Relaxed point defects in RuMg4Br4Cl6 (C2/m)

Each is one defect in a periodic cell, named by the atoms that it adds and removes. Nearby atoms may have rearranged, and its site needn't be the most stable one. Unless it was free, the lattice is the bulk crystal's, which may come from another functional.

One Br vacancy (Br15Cl24Mg16Ru4, charge +1), loosely relaxed in r2SCAN+rVV10:
59
Lattice="-6.326 7.3872 5.9346 -6.326 -7.3872 5.9346 3.1937 -1.8468 11.9105" pbc="T T T"
Cl -2.048 0 4.61
Ru -6.335 -3.683 5.955
Mg -3.095 -1.811 5.97
Ru -6.318 -0.017 5.952
Mg 0.05 0 5.973
Mg -3.092 1.814 5.967
Ru -6.333 3.707 5.953
Br -7.335 -5.559 7.347
Cl -0.999 -1.853 7.322
Cl -1.001 1.852 7.317
Br -4.238 -3.789 7.405
Br -7.347 -1.846 7.376
Br -7.332 1.842 7.358
Br -4.24 3.789 7.407
Br -7.342 5.561 7.36
Br -4.257 0.005 7.462
Cl -8.32 -3.812 10.433
Br 1.156 -1.849 10.419
Cl -8.323 3.816 10.436
Cl -5.239 -5.56 10.532
Cl -2.129 -3.689 10.528
Cl -5.292 -1.846 10.546
Cl -2.136 -0.003 10.53
Cl -5.29 1.845 10.546
Cl -5.24 5.558 10.534
Cl -8.494 -0.002 10.612
Mg -9.321 -2.052 11.687
Mg -9.321 2.049 11.686
Mg -3.158 -5.549 11.891
Mg -6.258 -3.724 11.893
Mg -0.069 -3.714 11.907
Ru 3.109 -1.854 11.9
Mg -3.178 -1.845 11.885
Mg -6.285 0 11.917
Mg -0.071 0.019 11.906
Mg -3.176 1.848 11.886
Mg -6.26 3.722 11.891
Cl -4.189 -7.39 13.25
Cl -4.196 -3.693 13.238
Cl -7.394 -1.855 13.211
Cl -1.075 -1.847 13.242
Cl -4.21 0.001 13.246
Cl -7.394 1.855 13.212
Cl -4.203 3.694 13.244
Cl -1.079 -5.547 13.266
Cl -1.089 1.848 13.264
Br -5.204 -5.544 16.369
Br -2.104 -3.705 16.44
Br -5.195 -1.848 16.369
Br -5.204 1.846 16.365
Br -2.12 -7.401 16.476
Cl -8.461 -3.699 16.469
Cl -8.452 -0.002 16.46
Br -2.116 0.005 16.459
Br -2.112 3.712 16.463
Mg -6.373 -3.691 17.837
Mg -9.481 -1.845 17.825
Mg -6.366 -0.007 17.836
Cl -7.399 -1.847 19.198

One Br vacancy (Br15Cl24Mg16Ru4, charge -1), loosely relaxed in r2SCAN+rVV10:
59
Lattice="-6.326 7.3872 5.9346 -6.326 -7.3872 5.9346 3.1937 -1.8468 11.9105" pbc="T T T"
Cl -2.085 0.017 4.638
Mg -3.158 -1.871 5.967
Ru -6.373 -0.048 5.992
Mg 0.009 0 5.983
Mg -3.138 1.851 6.007
Ru -6.364 3.741 5.991
Br -7.361 -2.007 7.317
Cl -1.031 -1.869 7.311
Cl -1.02 1.86 7.337
Br -7.364 5.702 7.31
Br -4.324 -3.773 7.392
Br -7.38 1.85 7.39
Br -4.296 -0.025 7.464
Br -4.289 3.726 7.48
Br 1.099 -1.817 10.31
Cl -2.261 -0.004 10.423
Cl -2.141 -3.687 10.51
Cl -8.392 -0.014 10.531
Cl -8.39 3.706 10.53
Cl -5.292 -5.536 10.561
Cl -8.413 -3.703 10.575
Cl -5.299 -1.856 10.559
Cl -5.287 1.848 10.553
Cl -5.27 5.544 10.559
Mg -3.091 -1.765 11.836
Mg -9.452 1.846 11.837
Mg -3.083 1.758 11.835
Mg -3.172 -5.514 11.881
Mg -6.304 -3.674 11.919
Mg -0.03 -3.599 11.857
Mg -9.487 -1.821 11.9
Mg -6.289 -0.001 11.898
Mg -6.288 3.679 11.902
Mg 0.9 0.009 12.285
Cl -4.198 -7.39 13.213
Cl -1.087 -5.504 13.233
Cl -4.175 -3.647 13.213
Cl -0.985 -1.767 13.204
Cl -4.201 0.001 13.248
Cl -7.357 1.843 13.239
Cl -0.968 1.76 13.203
Cl -4.166 3.645 13.208
Cl -7.372 -1.825 13.264
Br -10.656 0.08 13.326
Br -5.22 -5.565 16.243
Br -2.09 -7.388 16.274
Br -2.147 -3.68 16.443
Br -5.227 -1.851 16.376
Br -5.224 1.857 16.385
Cl -8.454 -3.706 16.45
Cl -8.47 -0.001 16.47
Br -2.164 -0.002 16.506
Br -2.155 3.697 16.451
Ru -3.198 -8.985 17.777
Ru -3.19 -5.776 17.768
Mg -6.343 -3.783 17.792
Mg -9.484 -1.874 17.821
Mg -6.382 0.001 17.858
Cl -7.405 -1.884 19.175

One Br vacancy (Br15Cl24Mg16Ru4, charge -2, atomic moments summing to 1.1 μB), loosely relaxed in r2SCAN+rVV10:
59
Lattice="-6.326 7.3872 5.9346 -6.326 -7.3872 5.9346 3.1937 -1.8468 11.9105" pbc="T T T"
Cl -2.04 0.021 4.631
Mg -3.194 -1.872 5.937
Mg 0.01 -0.003 5.998
Mg -3.134 1.847 5.974
Br -7.349 -1.952 7.312
Cl -1.049 -1.869 7.313
Cl -1.017 1.857 7.345
Br -7.352 5.653 7.316
Br -4.331 -3.746 7.409
Br -4.291 -0.01 7.441
Br -7.356 1.846 7.356
Br -4.281 3.709 7.453
Br 1.081 -1.812 10.323
Cl -2.293 0.002 10.416
Cl -2.142 -3.692 10.514
Cl -8.397 -0.002 10.536
Cl -8.392 3.697 10.537
Cl -5.284 -5.539 10.573
Cl -8.375 -3.713 10.568
Cl -5.305 -1.851 10.567
Cl -5.299 1.854 10.562
Cl -5.277 5.538 10.569
Mg 0 -3.577 11.847
Mg -3.084 -1.763 11.839
Mg -9.519 1.848 11.845
Mg -3.081 1.763 11.844
Mg -3.166 -5.513 11.889
Mg -6.307 -3.676 11.925
Mg -9.521 -1.818 11.872
Mg -6.312 0.004 11.904
Mg -6.313 3.677 11.916
Mg 1.043 0.004 12.47
Cl -4.198 -7.391 13.224
Cl -1.076 -5.508 13.214
Cl -4.183 -3.647 13.215
Cl -1.012 -1.783 13.201
Cl -4.219 0.002 13.247
Cl -7.377 1.842 13.248
Cl -1.004 1.781 13.205
Cl -4.185 3.65 13.212
Cl -7.385 -1.826 13.262
Br -10.663 0.058 13.344
Br -2.11 -7.386 16.323
Br -5.237 -5.57 16.261
Br -2.039 -3.573 16.32
Br -2.041 3.575 16.325
Br -5.23 -1.85 16.356
Br -5.225 1.851 16.359
Cl -8.463 -3.698 16.453
Cl -8.474 -0.002 16.472
Br -2.124 0.005 16.465
Mg -6.321 -3.808 17.785
Mg -9.485 -1.875 17.83
Mg -6.362 0.001 17.842
Ru -3.292 -9.019 17.88
Ru -3.286 -5.752 17.882
Ru -3.162 -1.893 17.858
Ru -3.166 1.897 17.868
Cl -7.397 -1.879 19.154

One Mg vacancy (Br16Cl24Mg15Ru4, charge -2), loosely relaxed in r2SCAN+rVV10:
59
Lattice="-6.326 7.3872 5.9346 -6.326 -7.3872 5.9346 3.1937 -1.8468 11.9105" pbc="T T T"
Cl -2.07 -0.003 4.578
Mg -3.079 -1.87 5.946
Ru -6.325 -0.006 5.933
Mg -3.081 1.869 5.947
Mg 0.036 -0.004 5.954
Br -7.357 -5.538 7.328
Cl -0.999 -1.819 7.295
Br -7.353 1.838 7.346
Cl -0.999 1.814 7.294
Br -7.353 5.533 7.348
Br -4.264 -3.716 7.374
Br -7.358 -1.842 7.35
Br -4.25 -0.002 7.412
Br -4.258 3.714 7.382
Br 1.128 -1.841 10.422
Cl -8.385 -3.734 10.49
Cl -5.204 -1.999 10.487
Cl -8.505 -0.001 10.45
Cl -2.111 -0.009 10.494
Cl -5.203 1.986 10.49
Cl -8.387 3.732 10.487
Cl -5.262 -5.569 10.557
Cl -2.121 -3.698 10.557
Cl -5.261 5.56 10.556
Mg -3.175 -5.526 11.879
Mg -0.053 -3.693 11.886
Mg -6.285 -3.596 11.896
Mg -9.277 -1.777 11.869
Mg -3.294 -1.784 11.89
Ru -12.638 -0.01 11.871
Mg -0.086 -0.002 11.893
Mg -9.276 1.775 11.866
Mg -3.29 1.774 11.89
Mg -6.283 3.588 11.895
Cl -4.181 -7.39 13.241
Cl -1.069 -1.867 13.233
Cl -1.072 1.856 13.236
Cl -1.069 -5.555 13.256
Cl -4.173 -3.739 13.269
Cl -7.388 -2.014 13.315
Cl -4.072 -0.005 13.289
Cl -7.393 2.014 13.317
Cl -4.174 3.729 13.266
Br -10.588 0.004 13.372
Br -5.218 -5.552 16.348
Br -2.12 -3.689 16.414
Br -5.204 -1.85 16.356
Br -2.118 -0.006 16.43
Br -5.215 1.841 16.352
Br -2.109 3.678 16.449
Br -2.116 -7.379 16.454
Cl -8.448 -3.698 16.49
Cl -8.46 -0.001 16.471
Ru -3.14 -5.528 17.833
Mg -6.383 -3.701 17.832
Mg -9.5 -1.869 17.812
Mg -6.368 -0.005 17.823
Ru -3.136 1.841 17.839
Cl -7.404 -1.837 19.183

One Ru vacancy (Br16Cl24Mg16Ru3, charge -2), loosely relaxed in r2SCAN+rVV10:
59
Lattice="-6.326 7.3872 5.9346 -6.326 -7.3872 5.9346 3.1937 -1.8468 11.9105" pbc="T T T"
Cl -2.055 0.011 4.592
Mg -3.106 -1.873 5.915
Ru -6.319 -0.002 5.928
Mg 0.027 -0.004 5.944
Mg -3.101 1.874 5.934
Ru -6.329 3.704 5.94
Cl -1.022 -1.831 7.287
Cl -1 1.832 7.32
Br -7.385 -5.471 7.394
Br -4.26 -3.678 7.428
Br -7.349 -1.838 7.352
Br -4.245 0.001 7.413
Br -7.343 1.835 7.357
Br -4.256 3.68 7.439
Br -7.384 5.477 7.393
Br 0.949 -1.847 10.308
Cl -2.158 -3.715 10.537
Cl -5.254 -1.84 10.541
Cl -8.343 -0.003 10.519
Cl -2.158 0.019 10.535
Cl -5.254 1.845 10.539
Cl -5.247 5.537 10.549
Cl -5.26 -5.54 10.553
Cl -8.361 -3.681 10.573
Cl -8.366 3.676 10.559
Mg -3.156 -5.537 11.883
Mg -6.297 -3.687 11.895
Mg 0.08 -3.628 11.889
Mg -9.539 -1.778 11.889
Mg -3.145 -1.848 11.865
Mg 0.081 -0.065 11.889
Mg -6.315 0.002 11.91
Mg -9.535 1.78 11.887
Mg -3.164 1.839 11.881
Mg -6.305 3.692 11.893
Cl -4.21 -7.384 13.23
Cl -1.096 -5.519 13.219
Cl -4.206 -3.69 13.237
Cl -7.302 -1.865 13.241
Cl -4.208 -0.006 13.236
Cl -1.1 1.834 13.204
Cl -7.302 1.869 13.24
Cl -4.199 3.694 13.222
Cl -1.114 -1.844 13.254
Br -10.409 0.002 13.469
Br -5.204 -5.526 16.331
Br -5.199 1.829 16.342
Br -2.072 -7.312 16.388
Br -2.116 -3.694 16.414
Br -5.213 -1.843 16.371
Br -2.11 0 16.425
Br -2.071 3.616 16.384
Cl -8.46 -3.68 16.459
Cl -8.438 -0.013 16.489
Ru -3.141 -5.549 17.843
Mg -6.357 -3.721 17.842
Mg -9.484 -1.841 17.834
Mg -6.356 0.03 17.863
Cl -7.4 -1.857 19.185

One Ru vacancy (Br16Cl24Mg16Ru3, charge -1, atomic moments summing to 0.9 μB), relaxed in r2SCAN+rVV10:
59
Lattice="-6.326 7.3872 5.9346 -6.326 -7.3872 5.9346 3.1937 -1.8468 11.9105" pbc="T T T"
Cl -2.063 0.01 4.586
Mg -3.077 -1.87 5.928
Mg 0.036 -0.003 5.95
Mg -3.075 1.87 5.947
Ru -6.325 3.746 5.936
Br -7.341 -1.858 7.337
Cl -1.02 -1.834 7.295
Cl -1.001 1.835 7.326
Br -7.336 1.857 7.345
Br -7.394 -5.441 7.406
Br -4.267 -3.688 7.431
Br -4.245 -0.002 7.408
Br -4.264 3.695 7.438
Br -7.392 5.446 7.406
Br 0.949 -1.849 10.309
Cl -2.155 -3.711 10.531
Cl -5.257 -1.842 10.539
Cl -8.354 0 10.508
Cl -2.155 0.015 10.529
Cl -5.256 1.844 10.538
Cl -5.259 5.537 10.546
Cl -5.268 -5.537 10.551
Cl -8.377 -3.679 10.566
Cl -8.377 3.673 10.554
Mg -3.161 -5.535 11.88
Mg -6.295 -3.685 11.897
Mg 0.035 -3.62 11.874
Mg -9.495 -1.771 11.906
Mg -3.152 -1.847 11.867
Mg 0.036 -0.075 11.87
Mg -6.307 0.001 11.909
Mg -9.496 1.775 11.903
Mg -3.164 1.839 11.879
Mg -6.298 3.689 11.897
Cl -4.2 -7.383 13.231
Cl -1.081 -5.519 13.222
Cl -4.204 -3.69 13.238
Cl -7.304 -1.861 13.247
Cl -4.202 -0.004 13.237
Cl -1.083 1.832 13.21
Cl -7.304 1.864 13.245
Cl -4.192 3.691 13.225
Cl -1.105 -1.845 13.268
Br -10.408 0.002 13.467
Br -5.195 -5.538 16.337
Br -5.192 1.844 16.347
Br -2.067 -7.292 16.366
Br -2.123 -3.702 16.432
Br -5.214 -1.846 16.368
Br -2.118 0.012 16.438
Br -2.065 3.596 16.373
Cl -8.458 -3.681 16.45
Cl -8.44 -0.012 16.483
Ru -3.133 -5.594 17.84
Mg -6.385 -3.716 17.829
Mg -9.495 -1.843 17.827
Ru -3.133 -1.845 17.844
Mg -6.381 0.023 17.848
Cl -7.396 -1.855 19.191

One interstitial Cl atom (Br16Cl25Mg16Ru4, charge +1), loosely relaxed in r2SCAN+rVV10:
61
Lattice="-6.326 7.3872 5.9346 -6.326 -7.3872 5.9346 3.1937 -1.8468 11.9105" pbc="T T T"
Cl -3.514 -1.9 3.54
Cl -1.734 0.224 4.72
Mg -2.765 -1.889 5.771
Mg -2.971 1.85 6.044
Ru -6.288 3.609 5.975
Mg 0.181 0.02 6.132
Br -4.221 -3.648 7.308
Br -4.22 -0.119 7.292
Br -7.294 5.498 7.319
Br -7.331 -5.581 7.387
Br -7.391 -1.881 7.44
Cl -0.938 -1.874 7.403
Br -7.337 1.802 7.391
Cl -0.911 1.89 7.465
Br -4.243 3.616 7.507
Cl -2.086 -3.721 10.443
Br 1.197 -1.874 10.418
Cl -5.276 -1.875 10.547
Cl -2.127 -0.003 10.471
Cl -5.199 -5.529 10.573
Cl -8.359 -3.686 10.612
Cl -8.349 -0.08 10.638
Cl -5.179 1.762 10.646
Cl -8.057 3.385 10.684
Cl -5.222 5.486 10.677
Mg -3.127 -5.561 11.807
Mg -0.033 -3.728 11.845
Mg -3.157 -1.877 11.783
Mg -0.08 -0.062 11.865
Ru -12.612 -0.003 11.904
Mg -3.12 1.772 11.943
Mg -6.239 -3.717 11.954
Mg -9.355 -1.889 12.023
Mg -6.235 -0.055 11.994
Mg -9.296 1.763 12.011
Mg -6.143 3.588 12.108
Cl -1.079 -5.617 13.132
Cl -1.088 -1.846 13.126
Cl -4.109 -3.709 13.212
Cl -4.076 -7.381 13.312
Cl -4.117 -0.095 13.276
Cl -1.036 1.774 13.3
Cl -7.274 -1.9 13.351
Br -10.579 -0.016 13.445
Cl -7.239 1.723 13.441
Cl -4.07 3.634 13.363
Br -5.272 -5.631 16.381
Br -5.282 -1.84 16.376
Cl -8.469 -0.088 16.432
Br -2.074 -0.09 16.447
Br -5.131 1.787 16.367
Br -2.063 -7.374 16.464
Cl -8.445 -3.741 16.516
Br -2.714 -3.733 16.456
Br -2.06 3.649 16.536
Ru -3.175 -1.892 17.85
Mg -6.415 -0.029 17.804
Ru -3.173 -5.57 17.86
Mg -6.421 -3.737 17.891
Mg -9.461 -1.886 17.875
Cl -7.37 -1.87 19.238

One interstitial Cl atom (Br16Cl25Mg16Ru4, charge -1), loosely relaxed in r2SCAN+rVV10:
61
Lattice="-6.326 7.3872 5.9346 -6.326 -7.3872 5.9346 3.1937 -1.8468 11.9105" pbc="T T T"
Cl -1.859 -0.276 4.69
Mg -3.069 1.841 5.437
Ru -6.221 -3.681 5.876
Mg -3.091 -1.853 6.018
Mg 0.065 -0.031 6.101
Cl -1.102 1.849 7.245
Br -7.055 -5.526 7.263
Br -4.26 0.088 7.325
Br -4.271 3.623 7.317
Br -4.186 -3.697 7.432
Br -7.346 -1.95 7.369
Cl -0.968 -1.91 7.434
Br -7.463 1.851 7.423
Br -7.353 5.658 7.379
Cl -2.18 -3.767 10.432
Cl -5.26 -1.83 10.523
Br 1.128 -1.768 10.526
Cl -8.362 0.01 10.544
Cl -5.298 1.854 10.502
Cl -5.287 -5.565 10.588
Cl -8.208 -3.423 10.596
Cl -2.033 0 10.592
Cl -8.364 3.692 10.551
Cl -5.242 5.536 10.573
Mg -0.044 -3.711 11.833
Mg -3.19 -1.866 11.768
Ru -12.547 0.001 11.819
Mg -3.193 1.874 11.751
Mg -3.184 -5.542 11.866
Mg -9.422 -1.831 11.938
Mg -6.28 0 11.903
Mg -9.375 1.848 11.874
Mg -6.295 3.709 11.912
Mg -6.28 -3.681 11.99
Mg -0.065 -0.002 12.399
Cl -1.104 -5.55 13.229
Cl -4.211 -3.713 13.24
Cl -1.27 -2.125 13.162
Cl -4.178 0.016 13.182
Cl -1.256 2.113 13.16
Cl -4.213 3.692 13.208
Cl -4.157 -7.396 13.277
Cl -7.287 -1.781 13.331
Cl -7.298 1.845 13.259
Br -10.505 0.01 13.373
Cl 0.031 -0.029 14.875
Br -1.988 -7.383 16.34
Cl -8.486 -3.636 16.35
Br -5.276 -1.834 16.339
Br -5.288 1.842 16.332
Br -5.195 -5.619 16.438
Br -2.102 -3.587 16.397
Br -2.115 3.6 16.399
Cl -8.489 -0.003 16.45
Br -2.408 0.014 16.517
Mg -6.362 -3.687 17.756
Mg -9.488 -1.866 17.801
Mg -6.412 0.003 17.835
Ru -3.236 -1.858 17.887
Ru -3.248 1.872 17.889
Cl -7.418 -1.847 19.158

One interstitial Br atom (Br17Cl24Mg16Ru4, charge +1), loosely relaxed in r2SCAN+rVV10:
61
Lattice="-6.326 7.3872 5.9346 -6.326 -7.3872 5.9346 3.1937 -1.8468 11.9105" pbc="T T T"
Cl -1.989 -0.011 4.515
Mg -3.093 -1.815 5.798
Mg -3.052 1.754 5.77
Ru -6.316 -7.257 5.993
Ru -6.3 3.65 6
Mg 0.013 0.03 6.122
Br -7.452 -5.411 7.286
Br -4.349 -3.553 7.296
Br -7.405 -1.811 7.283
Br -4.334 -0.065 7.295
Br -7.424 1.804 7.309
Cl -1.066 1.901 7.291
Cl -1.138 -1.817 7.387
Br -7.284 5.583 7.395
Br -4.429 3.113 7.497
Br 1.173 -1.856 10.443
Cl -5.193 -1.83 10.436
Cl -8.352 -3.729 10.467
Cl -2.093 -3.698 10.531
Cl -2.161 0.047 10.479
Cl -8.361 0.075 10.49
Cl -8.314 3.759 10.459
Cl -5.248 -5.567 10.598
Cl -5.276 1.922 10.596
Cl -5.35 5.562 10.783
Mg -9.182 -1.843 11.707
Mg -9.374 1.993 11.714
Mg -6.188 -3.696 11.828
Mg -3.145 -1.828 11.831
Mg -6.201 0.037 11.835
Mg -0.106 0.045 11.814
Mg -3.143 -5.509 11.939
Mg -3.174 1.881 11.922
Mg -0.031 -3.661 11.951
Mg -6.315 3.713 12.069
Cl -7.082 -1.84 13.113
Cl -4.153 -3.659 13.223
Cl -1.07 -1.793 13.227
Cl -4.162 0.015 13.218
Cl -7.392 1.841 13.244
Cl -1.084 1.879 13.24
Cl -4.196 -7.33 13.335
Cl -1.041 -5.515 13.283
Cl -4.195 3.69 13.347
Br -10.8 0.69 13.441
Br -10.128 -1.775 14.014
Br -5.287 -5.491 16.273
Br -2.166 -3.648 16.3
Br -5.282 -1.802 16.29
Br -2.163 -7.325 16.362
Br -2.17 0.016 16.361
Br -5.152 1.914 16.397
Cl -8.53 -3.645 16.508
Cl -8.501 0.031 16.518
Br -2.026 3.735 16.591
Ru -3.207 -5.459 17.738
Mg -6.427 -3.654 17.794
Ru -3.202 -1.847 17.754
Mg -6.416 0.026 17.801
Mg -9.523 -1.818 17.947
Cl -7.406 -1.823 19.213

One interstitial Br atom (Br17Cl24Mg16Ru4, charge -1), relaxed in r2SCAN+rVV10:
61
Lattice="-6.326 7.3872 5.9346 -6.326 -7.3872 5.9346 3.1937 -1.8468 11.9105" pbc="T T T"
Br -3.162 1.762 2.966
Cl -1.846 -0.274 4.804
Mg -3.085 1.837 5.617
Ru -6.205 -3.659 5.829
Mg -3.09 -1.864 6.067
Mg 0.082 -0.04 6.173
Br -7.051 -5.507 7.16
Br -7.367 -1.965 7.342
Cl -1.087 1.853 7.326
Br -4.211 -3.7 7.434
Br -4.281 0.06 7.399
Br -4.301 3.662 7.393
Br -7.386 5.691 7.365
Cl -0.954 -1.939 7.486
Br -7.487 1.855 7.463
Cl -2.2 -3.797 10.379
Cl -5.296 -1.843 10.515
Br 1.156 -1.794 10.453
Cl -2.051 0.005 10.506
Cl -5.319 1.858 10.496
Cl -5.317 -5.569 10.623
Cl -8.366 -0.002 10.563
Cl -8.362 3.703 10.573
Cl -5.249 5.546 10.596
Cl -8.226 -3.439 10.688
Mg -3.205 -1.872 11.691
Mg -3.2 1.876 11.7
Mg -0.045 -3.719 11.777
Ru -12.545 -0.002 11.79
Mg -3.186 -5.541 11.853
Mg -6.279 0 11.912
Mg -9.38 1.848 11.872
Mg -6.292 3.71 11.929
Mg -6.28 -3.678 12.04
Mg -9.425 -1.82 11.989
Mg -0.054 -0.006 12.219
Cl -1.28 -2.122 13.044
Cl -4.149 0.011 13.144
Cl -1.246 2.092 13.071
Cl -1.1 -5.539 13.204
Cl -4.191 -3.699 13.23
Cl -4.194 3.676 13.197
Cl -4.125 -7.399 13.291
Cl -7.301 1.841 13.263
Cl -7.273 -1.76 13.369
Br -10.531 0.021 13.381
Br -1.976 -7.383 16.313
Cl -8.493 -3.62 16.311
Br -5.244 -1.833 16.339
Br -5.264 1.84 16.326
Br -5.168 -5.583 16.364
Br -2.07 -3.535 16.409
Cl -8.487 -0.005 16.448
Br -2.098 3.576 16.423
Br -2.413 0.031 16.606
Mg -6.362 -3.682 17.711
Mg -9.482 -1.872 17.794
Mg -6.406 0.001 17.835
Ru -3.236 -1.843 17.926
Ru -3.259 1.876 17.932
Cl -7.412 -1.86 19.142

One interstitial Mg atom (Br16Cl24Mg17Ru4, charge +2), loosely relaxed in r2SCAN+rVV10:
61
Lattice="-6.326 7.3872 5.9346 -6.326 -7.3872 5.9346 3.1937 -1.8468 11.9105" pbc="T T T"
Cl -2.04 0.039 4.563
Mg -3.049 -1.788 5.881
Ru -6.312 0.001 5.936
Ru -6.326 -3.688 5.967
Mg 0.01 -0.054 5.978
Mg -3.134 1.788 5.964
Cl -1.025 -1.857 7.311
Cl -1.031 1.799 7.348
Br -7.315 1.862 7.337
Br -7.385 -5.575 7.38
Br -4.195 -3.691 7.444
Br -7.4 -1.813 7.386
Br -4.253 -0.029 7.437
Br -4.212 3.693 7.366
Br -7.3 5.527 7.352
Mg -6.303 -3.695 8.942
Br 1.143 -1.833 10.42
Cl -5.315 -5.416 10.519
Cl -8.278 -3.693 10.488
Cl -2.117 -3.694 10.529
Cl -5.32 -1.971 10.517
Cl -8.369 -0.035 10.495
Cl -2.177 -0.026 10.477
Cl -5.3 1.83 10.508
Cl -8.411 3.701 10.527
Cl -5.287 5.568 10.511
Mg -0.127 -0.009 11.825
Mg -9.375 1.795 11.81
Mg -3.209 1.85 11.84
Mg -3.072 -5.533 11.905
Mg 0.012 -3.708 11.893
Mg -3.097 -1.867 11.897
Mg -9.459 -1.784 11.901
Ru -12.629 -0.01 11.868
Mg -6.326 0.063 11.917
Mg -6.29 3.701 11.868
Mg -6.288 -3.693 12.23
Cl -4.223 -7.327 13.182
Cl -1.043 -1.844 13.249
Cl -4.225 -0.054 13.17
Cl -1.113 1.835 13.209
Cl -7.354 1.87 13.244
Cl -4.211 3.699 13.198
Cl -1.034 -5.533 13.27
Cl -4.129 -3.696 13.282
Cl -7.357 -1.796 13.28
Br -10.572 0.04 13.374
Br -5.188 1.841 16.331
Br -5.184 -5.536 16.391
Cl -8.501 -3.696 16.398
Br -5.197 -1.862 16.367
Cl -8.459 0.027 16.447
Br -2.119 -0.023 16.413
Br -2.108 3.714 16.406
Br -2.126 -7.361 16.46
Br -2.122 -3.715 16.46
Mg -6.481 -3.68 17.773
Mg -9.513 -1.833 17.779
Mg -6.355 0.01 17.824
Ru -3.11 1.852 17.809
Cl -7.434 -1.844 19.159

One interstitial Mg atom (Br16Cl24Mg17Ru4, charge +1, atomic moments summing to 1 μB), loosely relaxed in r2SCAN+rVV10:
61
Lattice="-6.326 7.3872 5.9346 -6.326 -7.3872 5.9346 3.1937 -1.8468 11.9105" pbc="T T T"
Cl -2.022 0.031 4.576
Mg -3.093 -1.8 5.86
Ru -6.307 0.031 5.937
Mg -3.145 1.775 5.947
Ru -6.304 7.345 5.945
Mg 0.007 -0.046 5.972
Ru -6.33 -3.687 6.089
Cl -1.027 -1.854 7.294
Cl -1.028 1.811 7.34
Br -7.331 1.884 7.335
Br -7.447 -1.658 7.449
Br -4.248 -0.015 7.447
Br -4.202 3.682 7.361
Br -7.325 5.506 7.366
Br -7.461 -5.77 7.486
Br -4.132 -3.684 7.463
Mg -6.366 -3.709 8.823
Br 1.146 -1.841 10.417
Cl -5.32 -5.412 10.501
Cl -8.282 -3.69 10.48
Cl -2.114 -3.7 10.518
Cl -5.327 -1.974 10.496
Cl -8.368 -0.027 10.52
Cl -2.146 -0.019 10.494
Cl -5.285 1.828 10.509
Cl -8.401 3.696 10.515
Cl -5.278 5.563 10.509
Mg -9.421 1.814 11.81
Mg -3.187 1.849 11.843
Mg -3.084 -5.528 11.895
Mg 0.015 -3.704 11.893
Mg -3.1 -1.868 11.876
Mg -9.474 -1.777 11.898
Mg -0.068 -0.002 11.868
Mg -6.329 0.053 11.906
Mg -6.304 3.698 11.861
Mg -6.295 -3.694 12.186
Cl -4.226 -7.327 13.175
Cl -1.063 -1.855 13.231
Cl -4.225 -0.057 13.162
Cl -1.114 1.841 13.232
Cl -7.352 1.862 13.235
Cl -4.218 3.697 13.192
Cl -1.046 -5.533 13.257
Cl -4.144 -3.693 13.264
Cl -7.357 -1.808 13.274
Br -10.571 0.033 13.393
Br -5.189 1.832 16.329
Br -2.088 -7.459 16.433
Br -5.161 -5.531 16.449
Cl -8.476 -3.696 16.416
Br -2.063 -3.595 16.393
Br -5.199 -1.844 16.363
Cl -8.466 0.031 16.439
Br -2.111 0.005 16.396
Br -2.092 3.702 16.383
Mg -6.427 -3.682 17.808
Mg -9.507 -1.835 17.775
Mg -6.353 0.005 17.828
Ru -3.111 1.869 17.812
Cl -7.453 -1.836 19.153

One interstitial Ru atom (Br16Cl24Mg16Ru5, charge +2), loosely relaxed in r2SCAN+rVV10:
61
Lattice="-6.326 7.3872 5.9346 -6.326 -7.3872 5.9346 3.1937 -1.8468 11.9105" pbc="T T T"
Cl -2.013 -0.001 4.554
Mg -3.059 -1.781 5.9
Mg 0.036 -0.064 5.946
Ru -6.315 -0.024 5.942
Mg -3.073 1.843 5.916
Ru -6.292 3.713 5.943
Ru -6.304 -7.364 6.022
Ru -6.318 -3.72 6.018
Cl -0.902 1.842 7.213
Cl -1.02 -1.839 7.342
Br -7.409 -5.546 7.391
Br -7.36 -1.844 7.384
Br -4.227 -0.007 7.415
Br -7.296 1.848 7.354
Br -4.212 3.697 7.419
Br -7.311 5.534 7.406
Br -4.272 -3.667 7.543
Ru -3.219 -5.537 8.902
Cl -5.147 -5.545 10.4
Cl -2.165 -3.808 10.38
Br 1.179 -1.865 10.446
Cl -8.333 -3.707 10.484
Cl -5.268 -1.84 10.513
Cl -2.161 0.006 10.509
Cl -5.265 5.526 10.52
Cl -8.384 -0.005 10.556
Cl -8.387 3.701 10.559
Cl -5.375 1.85 10.653
Mg -9.451 1.848 11.744
Mg -9.368 -1.921 11.827
Mg 0.064 -3.73 11.902
Mg -6.287 -3.639 11.878
Mg -3.204 -1.801 11.859
Mg -6.297 -0.061 11.918
Mg -0.075 0.003 11.877
Mg -3.188 1.848 11.901
Mg -6.302 3.753 11.929
Mg -3.135 -5.545 12.024
Cl -1.114 -1.928 13.149
Cl -4.19 -7.405 13.199
Cl -1.029 -5.553 13.226
Cl -4.189 -3.685 13.197
Cl -4.227 -0.007 13.25
Cl -1.096 1.85 13.239
Cl -7.339 -1.855 13.268
Cl -4.227 3.701 13.258
Cl -7.53 1.85 13.406
Br -10.58 -0.02 13.469
Br -5.188 -1.852 16.337
Cl -8.495 0.114 16.309
Br -5.159 1.847 16.325
Br -2.152 -7.387 16.441
Br -5.158 -5.536 16.385
Br -2.1 -0.007 16.435
Cl -8.481 -3.705 16.452
Br -2.101 -3.738 16.458
Br -2.08 3.736 16.459
Mg -6.373 -3.687 17.824
Mg -9.526 -1.904 17.8
Mg -6.256 0.012 17.806
Cl -7.437 -1.768 19.089
